Relaxed structures: I4/mmm Rb2HgO2(101) on C2/c BiVO4(11-1)

3 cells of Rb2HgO2(101) on 3 of BiVO4(11-1), with [13-1] along [3-12]; the film is strained by +3.5% and +3.1% in the plane and −2.5% along its normal. The learned potential PET-MAD placed the film on the substrate, for up to three pairs of terminations. DFT then relaxed up to 6 Å on each side of the interface, with the rest of the substrate held and the rest of the film rigid, and the same atoms of each slab alone.

The interface (24 Bi, 15 Hg, 126 O, 30 Rb and 24 V atoms), relaxed in r2SCAN+rVV10:
219
Lattice="7.6757 6.3216 0 -7.6774 6.3216 0 0 0 50.4" pbc="T T F"
O -4.268 4.453 6.679
O 0.85 4.453 6.679
O -1.71 10.774 6.679
Bi -2.593 6.333 6.9
Bi 2.524 6.333 6.9
Bi 7.642 6.333 6.9
O -0.629 2.168 7.082
O -3.189 8.49 7.082
O 1.929 8.49 7.082
O -5.845 7.436 7.537
O -0.727 7.436 7.537
O 4.391 7.436 7.537
V -0.108 3.641 7.748
V -2.668 9.962 7.748
V 2.45 9.962 7.748
O -1.535 4.681 8.035
O 3.582 4.681 8.035
O 1.023 11.002 8.035
O -3.68 6.241 8.75
O 1.437 6.241 8.75
O 6.555 6.241 8.75
V -5.091 7.29 9.036
V 0.026 7.29 9.036
V 5.144 7.29 9.036
O 0.704 3.413 9.292
O -1.855 9.735 9.292
O 3.262 9.734 9.292
O -1.863 2.368 9.806
O -4.422 8.69 9.806
O 0.695 8.689 9.806
Bi -2.598 4.568 10.139
Bi 2.519 4.568 10.139
O -6.276 6.695 10.068
O -1.158 6.695 10.068
O 3.959 6.695 10.068
Bi -0.04 10.89 10.139
Bi -0.018 2.014 11.371
Bi -2.578 8.335 11.371
Bi 2.539 8.335 11.371
O -3.87 6.221 11.509
O 1.248 6.221 11.509
O 6.366 6.221 11.509
O -0.72 4.277 11.722
O 4.397 4.277 11.722
O 1.838 10.598 11.722
O -3.279 3.327 12.142
O 1.839 3.327 12.142
O -0.721 9.649 12.142
V -5.115 5.631 12.52
V 0.003 5.631 12.52
V 5.121 5.631 12.52
O -6.386 6.762 12.8
O -1.268 6.762 12.8
O 3.85 6.762 12.8
O -1.285 1.874 13.401
O -3.845 8.196 13.401
O 1.273 8.196 13.401
V -2.556 3.005 13.681
V 2.562 3.005 13.681
V 0.002 9.327 13.681
O -4.392 5.309 14.059
O 0.726 5.309 14.059
O 5.844 5.309 14.059
O -1.833 4.359 14.479
O 3.285 4.359 14.479
O 0.725 10.681 14.479
O 1.291 2.45 14.705
O -1.269 8.772 14.705
O 3.849 8.772 14.705
Bi 0.003 0.347 14.855
Bi -2.557 6.668 14.855
Bi 2.561 6.668 14.855
Bi 0.002 4.034 16.02
Bi -2.558 10.355 16.02
Bi 2.56 10.355 16.02
O -1.286 1.93 16.17
O -3.845 8.252 16.17
O 1.272 8.252 16.17
O -5.84 6.343 16.397
O -0.722 6.343 16.397
O 4.396 6.343 16.397
O -3.281 5.393 16.816
O 1.837 5.393 16.816
O -0.723 11.714 16.816
V -5.116 7.697 17.195
V 0.001 7.697 17.195
V 5.119 7.697 17.195
O 1.29 2.506 17.474
O -1.27 8.828 17.474
O 3.848 8.828 17.474
O -1.287 3.94 18.076
O 3.831 3.94 18.076
O 1.271 10.261 18.076
V -2.558 5.071 18.355
V 2.56 5.071 18.355
V 0 11.393 18.355
O -4.393 7.375 18.733
O 0.724 7.375 18.733
O 5.842 7.375 18.733
O -6.981 6.432 19.135
O 3.25 6.445 19.13
O -1.878 6.433 19.161
O 1.29 4.497 19.342
O -3.795 4.461 19.36
O -1.236 10.801 19.389
Bi 0.038 2.416 19.523
Bi -2.54 8.727 19.512
Bi 2.568 8.744 19.494
Bi 0.055 6.123 20.748
Bi 5.133 6.128 20.675
Bi -5.085 6.197 20.72
O 3.776 3.986 20.834
O -1.279 3.935 20.899
O 1.242 10.282 20.919
O 1.81 2.044 21.087
O -0.709 8.331 21.067
O 4.361 8.354 21.05
O -0.787 1.047 21.558
O 1.832 7.294 21.607
O -3.357 7.393 21.649
V -2.578 3.385 21.835
V 2.562 3.43 21.889
V -0.029 9.7 21.875
O -3.835 4.546 22.047
O 1.286 4.538 22.053
O -1.429 10.779 22.105
O -6.182 6.133 22.777
O -1.15 6.059 22.839
O 4.15 6.053 22.846
V 0.07 0.79 23.058
V 2.69 7.028 23.106
V -2.545 7.082 23.169
O -1.993 3.2 23.447
O 0.581 9.513 23.432
O 3.284 3.356 23.453
O 3.135 8.505 23.828
O 0.598 2.205 23.884
Bi -5.064 4.356 23.94
O -1.976 8.512 23.862
Bi -0.227 4.305 24.046
Bi 5.229 4.406 23.969
O 6.848 6.229 24.139
O 1.756 6.235 24.224
O -3.525 6.26 24.278
Rb 1.117 8.2 25.976
Rb -6.23 6.851 26.068
O -0.796 4.33 26.239
Rb 2.287 4.287 26.204
O -4.78 4.253 26.318
Hg -2.792 4.288 26.353
O 6.645 6.414 27.343
O -1.112 8.451 27.399
Hg 4.712 6.463 27.539
Hg -3.033 8.459 27.61
O 2.748 6.462 27.888
O -4.993 8.507 27.962
Rb 0.105 10.601 28.533
Rb -0.016 2.275 28.573
Rb 0.038 6.279 28.579
Rb 3.064 4.372 29.949
Rb 3.033 8.479 29.868
Rb -4.638 6.563 29.999
O 0.318 4.185 30.613
O 0.336 8.373 30.645
O -7.337 6.289 30.653
Hg -1.577 4.311 31.128
Hg 6.099 6.418 31.128
Hg -1.577 8.526 31.128
O -3.454 4.581 31.705
O 4.223 6.688 31.705
O -3.454 8.795 31.705
Rb 1.384 2.135 32.37
Rb 1.384 6.35 32.37
Rb 1.383 10.564 32.37
Rb 4.305 4.393 33.713
Rb -3.371 6.5 33.713
Rb 4.305 8.607 33.713
O 1.467 4.054 34.377
O -6.21 6.162 34.377
O 1.466 8.269 34.377
Hg -0.412 4.311 34.957
Hg 7.265 6.418 34.957
Hg -0.412 8.526 34.957
O -2.289 4.581 35.534
O 5.388 6.688 35.534
O -2.289 8.795 35.534
Rb 2.55 2.135 36.199
Rb -5.127 4.242 36.199
Rb 2.549 6.35 36.199
Rb -2.206 2.286 37.541
Rb -2.206 6.5 37.541
Rb -2.207 10.714 37.541
O 2.632 4.054 38.206
O -5.045 6.162 38.206
O 2.631 8.269 38.206
Hg 0.754 4.311 38.786
Hg -6.923 6.418 38.786
Hg 0.753 8.526 38.786
O -1.154 4.451 39.292
O 6.522 6.558 39.292
O -1.154 8.665 39.292
Rb -3.88 4.294 40.085
Rb 3.796 6.401 40.085
Rb -3.88 8.509 40.085
Rb -0.792 2.268 41.289
Rb -0.793 6.482 41.289
Rb -0.793 10.697 41.289
O 4.107 4.306 42.291
O -3.57 6.413 42.291
O 4.106 8.52 42.291
Hg 2.138 4.339 42.644
Hg -5.539 6.446 42.644
Hg 2.137 8.553 42.644
O 0.203 0.168 42.892
O 0.202 4.383 42.892
O 0.201 8.597 42.892
Rb -2.372 4.311 43.733
Rb 5.304 6.418 43.733
Rb -2.373 8.525 43.733

The strained slab of I4/mmm Rb2HgO2(101) alone (15 Hg, 30 O and 30 Rb atoms), relaxed in r2SCAN+rVV10:
75
Lattice="7.6757 6.3216 0 -7.6774 6.3216 0 0 0 30.72" pbc="T T F"
Rb 1.616 4.256 6.63
Rb -6.062 6.362 6.63
Rb 1.613 8.47 6.63
O -0.943 4.21 7.449
O 6.731 6.316 7.451
O -0.946 8.424 7.451
Hg -2.879 4.241 7.701
Hg 4.795 6.349 7.702
Hg -2.882 8.456 7.702
O -4.853 4.268 8.014
O 2.822 6.377 8.014
O -4.856 8.482 8.014
Rb 0.037 2.107 9.036
Rb 0.036 6.32 9.036
Rb 0.035 10.535 9.037
Rb 3.121 4.291 10.238
Rb -4.556 6.396 10.235
Rb 3.121 8.504 10.235
O 0.392 4.134 11.032
O -7.285 6.241 11.032
O 0.392 8.348 11.032
Hg -1.514 4.268 11.531
Hg 6.162 6.376 11.531
Hg -1.515 8.483 11.531
O -3.391 4.538 12.108
O 4.285 6.645 12.108
O -3.392 8.752 12.108
Rb 1.447 2.092 12.773
Rb 1.446 6.307 12.773
Rb 1.446 10.521 12.773
Rb 4.368 4.35 14.115
Rb -3.309 6.457 14.115
Rb 4.367 8.564 14.115
O 1.529 4.011 14.78
O -6.148 6.119 14.78
O 1.528 8.226 14.78
Hg -0.349 4.268 15.36
Hg 7.327 6.376 15.36
Hg -0.35 8.483 15.36
O -2.226 4.538 15.937
O 5.45 6.645 15.937
O -2.227 8.752 15.937
Rb -5.065 4.2 16.602
Rb 2.611 6.307 16.602
Rb -5.065 8.414 16.602
Rb -2.143 2.243 17.944
Rb -2.144 6.457 17.944
Rb -2.144 10.671 17.944
O 2.694 4.011 18.608
O -4.983 6.119 18.608
O 2.693 8.226 18.608
Hg 0.816 4.268 19.189
Hg -6.861 6.376 19.189
Hg 0.815 8.483 19.189
O -1.091 4.408 19.695
O 6.585 6.515 19.695
O -1.092 8.622 19.695
Rb -3.817 4.251 20.488
Rb 3.859 6.359 20.488
Rb -3.818 8.466 20.488
Rb -0.73 2.225 21.692
Rb -0.73 6.44 21.692
Rb -0.731 10.654 21.692
O 4.169 4.263 22.693
O -3.508 6.37 22.693
O 4.168 8.477 22.693
Hg 2.2 4.296 23.047
Hg -5.477 6.403 23.047
Hg 2.2 8.511 23.047
O 0.264 4.34 23.294
O -7.412 6.447 23.294
O 0.264 8.554 23.294
Rb -2.31 4.268 24.136
Rb 5.366 6.375 24.136
Rb -2.311 8.482 24.136
